Relaxed structures: AlAs0.6875Sb0.3125/Al0.9375Ga0.0625P on GaAs(001)

Each layer is strained to the substrate's lattice, and an alloy is one quasirandom cell.

A superlattice of the two layers (Al47As18GaP24Sb6), relaxed in r2SCAN:
96
Lattice="7.9917 0 0 0 7.9917 0 0 0 33.7371" pbc="T T T"
Al 0.083 7.99 0.761
Al 3.911 7.99 0.755
Al 0.007 4 0.87
Al 3.99 3.999 0.864
As 2.002 4.003 2.309
As 5.99 4.003 2.31
As 2.001 7.988 2.263
Sb 5.989 7.987 2.307
Al 1.999 1.98 3.707
Al 2.009 6.015 3.728
Al 5.991 2.094 3.832
Al 5.984 5.9 3.853
As 0.039 1.991 5.189
As 3.955 1.991 5.196
As 0.04 6.004 5.201
As 3.957 6.003 5.246
Al 0.103 3.994 6.585
Al 3.885 3.972 6.622
Al 0.01 0.006 6.654
Al 3.988 0.029 6.689
As 1.982 0.025 8.125
As 6.014 0.043 8.113
As 1.976 3.964 8.121
Sb 6.007 3.977 8.141
Al 1.993 5.976 9.496
Al 1.915 2.009 9.604
Al 5.992 6.119 9.615
Al 6.104 1.897 9.724
As 0.055 2.005 11.213
Sb 3.968 1.997 11.217
Sb 0.039 5.991 11.21
Sb 3.951 5.983 11.213
Al 0.13 0.1 12.735
Al 0.004 3.902 12.794
Al 3.848 7.987 12.847
Al 4.003 3.987 12.9
Sb 6.016 0.01 14.275
As 1.974 3.975 14.288
As 6.026 3.97 14.292
As 1.956 0.017 14.355
Al 1.97 5.971 15.738
Al 1.993 2.017 15.774
Al 5.995 2.082 15.842
Al 6.02 5.895 15.805
As 0.016 2.018 17.235
As 3.976 2.018 17.224
As 0.017 5.968 17.228
As 3.978 5.97 17.178
Al 0 7.988 18.63
Al 3.994 7.98 18.61
Al 0.017 3.995 18.674
Al 3.976 4.005 18.653
P 2.002 3.998 20.001
P 5.987 3.998 19.968
P 2.002 7.986 19.956
P 5.988 7.986 19.951
Al 2.002 1.987 21.298
Al 5.989 1.993 21.286
Al 1.999 6.001 21.304
Al 5.991 5.996 21.293
P 3.999 1.993 22.622
P 7.988 1.993 22.614
P 3.998 5.997 22.624
P 7.988 5.997 22.619
Al -0.001 3.995 23.94
Al 3.995 3.996 23.944
Al 3.996 7.99 23.949
Al 7.99 7.991 23.945
P 1.996 0 25.27
P 5.994 0.001 25.264
P 1.996 3.995 25.27
P 5.994 3.993 25.265
Al 1.997 1.996 26.597
Al 5.994 1.995 26.595
Al 1.997 5.995 26.595
Ga 5.994 5.996 26.591
P 3.998 1.993 27.92
P 7.988 1.993 27.92
P 3.998 5.998 27.922
P 7.989 5.998 27.924
Al 4.005 3.996 29.235
Al 7.981 3.995 29.235
Al 3.998 0 29.255
Al 7.989 0 29.255
P 1.997 3.996 30.533
P 1.997 0 30.581
P 5.994 0.001 30.59
P 5.993 3.995 30.574
Al 1.998 2.025 31.879
Al 5.993 2.005 31.911
Al 1.997 5.967 31.877
Al 5.994 5.988 31.909
P 0.016 2.026 33.227
P 3.98 2.026 33.222
P 0.016 5.968 33.221
P 3.98 5.967 33.218
